Relaxed point defects in Cd3MgTe4 (P-43m)

Each is one defect in a periodic cell, named by the atoms that it adds and removes. Nearby atoms may have rearranged, and its site needn't be the most stable one. Unless it was free, the lattice is the bulk crystal's, which may come from another functional.

One Te vacancy (Cd18Mg6Te23, charge +2), relaxed in r2SCAN+rVV10:
47
Lattice="6.4949 -6.4949 6.4949 6.4949 -6.4949 -6.4949 6.4949 12.9898 0" pbc="T T T"
Te 11.416 4.943 -4.962
Cd 9.72 0.187 -3.304
Cd 12.972 3.229 -3.348
Mg 9.733 3.31 -3.272
Cd 9.698 6.485 -3.318
Cd 6.496 3.244 -3.243
Mg 10.066 -2.928 -2.969
Cd 10.146 -6.827 -2.845
Cd 6.171 -2.831 -2.846
Te 14.569 -1.587 -1.585
Te 4.887 1.533 -1.587
Te 11.433 1.609 -1.597
Te 8.048 4.943 -1.582
Te 14.535 4.887 -1.593
Te 11.382 8.051 -1.594
Te 11.488 -4.824 -1.54
Te 8.18 -1.5 -1.53
Cd 3.661 3.661 -0.295
Cd 16.261 -3.25 -0.031
Cd 16.177 3.141 -0.02
Cd 9.749 3.281 -0.038
Cd 9.635 9.682 -0.019
Cd 9.696 -3.308 0.116
Te 11.358 -8.089 1.54
Te 7.986 -5.007 1.521
Te 14.52 -4.891 1.512
Te 4.893 -1.638 1.545
Te 8.103 1.525 1.488
Te 14.477 1.513 1.531
Te 11.436 4.911 1.539
Te 8.016 7.981 1.535
Te 11.393 -1.605 1.575
Te 5.012 5.008 1.66
Cd 9.648 -6.534 3.231
Cd 6.459 -3.345 3.229
Mg 9.679 -3.316 3.183
Cd 9.725 -0.015 3.236
Cd 6.679 3.201 3.176
Mg 9.789 3.22 3.22
Cd 12.947 3.206 3.227
Mg 16.105 3.192 3.2
Cd 9.736 6.434 3.201
Mg 9.682 9.604 3.207
Te 8.026 -1.616 4.908
Te 11.405 1.527 4.92
Te 14.503 4.892 4.915
Te 11.387 8.008 4.911

One Te vacancy (Cd18Mg6Te23, charge -2), relaxed in r2SCAN+rVV10:
47
Lattice="6.4949 -6.4949 6.4949 6.4949 -6.4949 -6.4949 6.4949 12.9898 0" pbc="T T T"
Te 11.348 4.868 -4.981
Te 11.218 -1.744 -4.913
Te 8.059 1.515 -4.777
Cd 9.894 -6.091 -4.2
Cd 6.882 -3.183 -4.196
Cd 13.056 3.318 -3.292
Cd 9.789 6.543 -3.271
Cd 12.851 -3.25 -3.175
Mg 9.761 3.226 -3.226
Mg 9.599 -3.322 -3.084
Cd 9.789 -0.107 -3.098
Cd 6.457 3.149 -3.077
Te 8.203 -7.793 -2.007
Te 5.174 -4.795 -1.987
Te 11.316 -4.975 -1.557
Te 11.487 1.635 -1.577
Te 8.142 4.923 -1.561
Te 1.691 -1.683 -1.521
Te 8.025 -1.61 -1.496
Te 14.508 -1.575 -1.545
Te 17.781 1.687 -1.516
Te 4.824 1.591 -1.362
Cd 9.535 -9.456 -0.146
Cd 3.528 -3.434 -0.144
Cd 16.102 -3.307 0.04
Cd 9.761 -3.219 0.084
Cd 9.766 3.214 0.06
Cd 2.684 2.62 0.666
Te 11.284 -7.866 1.422
Te 5.154 -1.721 1.433
Te 14.583 1.672 1.539
Te 8.16 8.104 1.52
Te 8.1 -4.915 1.701
Te 8.059 1.578 1.669
Te 11.396 4.903 1.686
Te 11.403 -1.602 1.762
Mg 9.881 -9.655 3.099
Mg 3.34 -3.102 3.095
Mg 9.694 3.243 3.316
Cd 13.012 3.207 3.329
Cd 9.694 6.536 3.311
Cd 9.799 -6.472 3.354
Cd 6.532 -3.236 3.362
Cd 9.616 -0.084 3.398
Mg 9.736 -3.284 3.468
Te 11.349 1.56 4.973
Te 8.095 -1.735 5.157

One Mg vacancy (Cd18Mg5Te24, charge -2), relaxed in r2SCAN+rVV10:
47
Lattice="6.4949 -6.4949 6.4949 6.4949 -6.4949 -6.4949 6.4949 12.9898 0" pbc="T T T"
Te 7.942 -5.041 -5.058
Te 8.102 1.507 -4.883
Te 11.396 4.867 -4.906
Mg 9.744 -9.64 -3.249
Cd 9.745 -6.164 -3.249
Mg 3.343 -3.25 -3.244
Cd 6.828 -3.244 -3.241
Cd 12.665 -3.243 -3.243
Cd 9.744 -0.324 -3.245
Mg 9.74 3.148 -3.249
Cd 12.993 3.252 -3.169
Cd 9.786 6.481 -3.209
Te 8.101 -8.003 -1.595
Te 4.986 -4.891 -1.599
Te 1.621 -1.594 -1.606
Te 14.502 -1.598 -1.595
Te 11.387 1.518 -1.596
Te 4.873 1.62 -1.553
Te 8.087 4.872 -1.605
Te 11.545 -5.043 -1.434
Te 7.945 -1.441 -1.433
Cd 9.744 -3.244 -0.29
Cd 9.753 -9.672 0.002
Cd 16.162 -3.259 0.001
Cd 3.322 -3.239 -0.001
Cd 9.732 3.177 0.003
Cd 3.247 3.253 0.265
Te 5.049 5.048 1.439
Te 8.111 -4.877 1.542
Te 11.378 -1.617 1.545
Te 11.48 -8.108 1.622
Te 4.884 -1.508 1.612
Te 8.007 1.614 1.621
Te 14.613 1.589 1.594
Te 11.367 4.908 1.591
Te 8.089 8.125 1.589
Cd 9.778 -6.475 3.206
Cd 12.969 -3.29 3.204
Cd 6.518 -3.205 3.201
Cd 9.708 -0.021 3.207
Cd 12.991 3.249 3.239
Mg 9.741 -3.245 3.252
Mg 9.649 3.253 3.251
Cd 9.7 6.508 3.282
Te 4.9 -4.87 4.885
Te 8.111 -1.611 4.941
Te 11.37 1.597 4.888

One Cd vacancy (Cd17Mg6Te24, charge -2), relaxed in r2SCAN+rVV10:
47
Lattice="6.4949 -6.4949 6.4949 6.4949 -6.4949 -6.4949 6.4949 12.9898 0" pbc="T T T"
Te 7.861 -4.866 -4.918
Te 11.271 -1.607 -4.902
Te 8.122 1.55 -4.89
Te 11.363 4.936 -4.899
Cd 9.65 -6.428 -3.466
Mg 9.727 -9.708 -3.25
Mg 3.664 -3.26 -3.253
Mg 9.335 -3.232 -3.25
Cd 12.859 -3.246 -3.252
Cd 12.988 3.301 -3.251
Cd 6.502 3.193 -3.247
Mg 9.744 3.247 -3.232
Cd 9.699 -0.056 -3.067
Cd 9.798 6.546 -3.073
Te 11.373 -11.372 -1.576
Te 8.078 -8.015 -1.625
Te 5.104 -4.937 -1.585
Te 11.245 -4.882 -1.629
Te 1.747 -1.611 -1.627
Te 7.892 -1.557 -1.578
Te 14.541 -1.606 -1.586
Te 4.913 1.524 -1.62
Te 11.443 1.617 -1.551
Te 8.046 4.882 -1.551
Cd 9.661 -3.075 -0.056
Cd 9.827 9.564 -0.059
Cd 9.803 -9.549 0.033
Cd 16.233 -3.254 0.007
Cd 3.185 3.058 0.032
Cd 9.74 3.246 0.032
Te 11.625 -8.114 1.573
Te 8.089 -4.872 1.555
Te 4.899 -1.62 1.552
Te 11.448 -1.58 1.6
Te 8.065 1.59 1.624
Te 14.716 1.608 1.598
Te 11.419 4.904 1.623
Te 8.045 8.07 1.601
Cd 9.835 -6.562 3.033
Mg 9.76 -3.279 3.247
Cd 6.496 -3.243 3.244
Cd 13.123 3.247 3.246
Cd 9.76 -0.015 3.263
Mg 9.742 3.247 3.267
Cd 9.732 6.506 3.271
Te 8.112 -1.608 4.919
Te 11.438 1.603 4.907

One interstitial Te atom (Cd18Mg6Te25, charge -2), loosely relaxed in r2SCAN+rVV10:
49
Lattice="6.4949 -6.4949 6.4949 6.4949 -6.4949 -6.4949 6.4949 12.9898 0" pbc="T T T"
Te 11.42 4.969 -4.9
Te 7.687 -4.801 -4.787
Te 11.315 -1.328 -4.788
Cd 9.722 -6.445 -3.367
Mg 9.777 -3.371 -3.42
Mg 9.745 3.217 -3.28
Cd 9.674 6.491 -3.254
Mg 3.269 -3.243 -3.225
Cd 12.957 3.291 -3.232
Cd 9.616 0.03 -3.079
Mg 16.136 3.025 -3.11
Cd 6.414 -3.108 -3.048
Te 4.975 1.738 -2.165
Te 8.031 4.831 -1.657
Te 8.094 -8.079 -1.591
Te 14.509 -1.72 -1.573
Te 11.331 8.005 -1.557
Te 1.719 -1.525 -1.528
Te 11.415 1.652 -1.539
Te 11.213 -4.77 -1.351
Te 7.817 -1.329 -1.43
Te 17.819 1.351 -1.354
Cd 16.326 -3.214 -0.007
Cd 9.545 -3.009 -0.044
Cd 3.308 3.171 0.015
Cd 16.192 3.215 0.026
Cd 9.894 3.425 0.026
Cd 9.576 9.465 0.077
Te 4.965 1.276 1.255
Te 11.371 -1.328 1.391
Te 11.383 -8.112 1.525
Te 7.972 -4.892 1.472
Te 14.666 -4.938 1.451
Te 14.488 1.616 1.619
Te 4.833 -2.141 1.749
Te 8.486 1.661 1.691
Te 11.486 5.106 1.654
Te 7.874 7.903 1.674
Cd 13.018 -3.097 2.759
Cd 9.7 -6.454 3.023
Mg 9.707 -3.142 3.027
Cd 6.353 3.083 3.102
Mg 9.898 3.304 3.342
Cd 13.046 3.395 3.307
Cd 9.972 0.023 3.442
Cd 9.635 6.443 3.352
Cd 6.485 -3.582 3.478
Te 8.132 -1.655 4.887
Te 11.632 1.648 5.044

One interstitial Cd atom (Cd19Mg6Te24, charge +2), relaxed in r2SCAN+rVV10:
49
Lattice="6.4949 -6.4949 6.4949 6.4949 -6.4949 -6.4949 6.4949 12.9898 0" pbc="T T T"
Te 8.043 -4.905 -4.916
Te 11.373 4.968 -4.904
Cd 6.413 -3.285 -3.263
Mg 9.811 -3.321 -3.329
Cd 9.766 0.076 -3.267
Cd 9.642 -6.483 -3.176
Cd 12.972 -3.155 -3.168
Mg 9.707 3.292 -3.219
Cd 12.909 3.299 -3.227
Cd 9.699 6.52 -3.223
Mg 9.711 9.75 -3.224
Mg 16.074 3.17 -3.102
Te 11.412 -4.929 -1.576
Te 8.105 -1.619 -1.616
Te 4.827 1.66 -1.616
Te 14.552 -1.528 -1.52
Te 11.393 1.595 -1.534
Te 17.853 1.584 -1.527
Te 14.501 4.943 -1.518
Te 8.017 4.972 -1.526
Te 11.392 8.069 -1.534
Cd 9.778 -3.288 0.023
Cd 6.474 0.026 0.043
Cd 3.162 3.332 0.021
Cd 9.769 3.347 -0.023
Cd 9.646 9.696 -0.026
Cd 9.713 -9.7 0.063
Cd 16.201 -3.235 0.068
Te 11.411 -8.031 1.594
Te 8.035 -4.894 1.587
Te 14.512 -4.915 1.598
Te 11.388 -1.54 1.58
Te 14.536 1.586 1.582
Te 4.905 4.943 1.584
Te 11.411 4.957 1.605
Te 8.001 8.097 1.612
Te 4.815 -1.631 1.653
Te 8.126 1.673 1.663
Cd 9.664 -6.531 3.229
Cd 13.012 -3.167 3.232
Mg 9.619 -3.124 3.171
Cd 9.704 6.524 3.242
Cd 6.459 -3.292 3.326
Cd 9.797 0.029 3.334
Cd 13.006 3.26 3.254
Mg 9.846 3.391 3.398
Te 8.014 -1.518 4.925
Te 11.419 1.619 4.977
Te 14.518 4.956 4.96

Te in place of one Mg atom (Cd18Mg5Te25, charge +2), relaxed in r2SCAN+rVV10:
48
Lattice="6.4949 -6.4949 6.4949 6.4949 -6.4949 -6.4949 6.4949 12.9898 0" pbc="T T T"
Te 8.015 -4.966 -4.964
Te 11.428 4.96 -4.932
Cd 9.73 -6.666 -3.262
Cd 6.33 -3.233 -3.264
Cd 9.767 0.17 -3.264
Cd 12.993 3.249 -3.302
Cd 9.727 6.518 -3.268
Te 9.747 -3.248 -3.249
Cd 6.513 3.282 -3.211
Mg 9.75 3.33 -3.233
Te 11.45 -4.961 -1.551
Te 14.581 -1.562 -1.555
Te 4.941 1.553 -1.575
Te 11.436 1.611 -1.56
Te 14.547 4.891 -1.562
Te 11.402 8.064 -1.561
Te 8.047 -1.534 -1.549
Te 17.923 1.53 -1.55
Te 8.057 4.969 -1.545
Te 8.039 11.441 -1.537
Cd 3.243 3.24 -0.127
Cd 16.281 -3.238 -0.004
Cd 16.235 3.203 -0.004
Cd 9.736 3.286 -0.001
Cd 9.698 9.729 -0.004
Cd 9.746 -3.253 0.143
Te 11.378 -8.034 1.544
Te 8.095 1.536 1.545
Te 4.974 4.962 1.522
Te 8.044 -4.941 1.579
Te 14.552 -4.878 1.562
Te 4.938 -1.61 1.554
Te 11.441 -1.557 1.577
Te 14.536 1.576 1.571
Te 11.443 4.913 1.572
Te 8.06 8.028 1.566
Mg 9.743 -3.249 3.239
Cd 6.665 3.248 3.23
Cd 9.763 6.47 3.228
Cd 9.71 -6.506 3.273
Cd 6.478 -3.277 3.278
Cd 9.773 0.008 3.269
Mg 9.808 3.238 3.255
Cd 12.992 3.246 3.269
Mg 16.169 3.256 3.254
Mg 9.737 9.663 3.258
Te 8.052 -1.556 4.918
Te 11.443 1.551 4.954
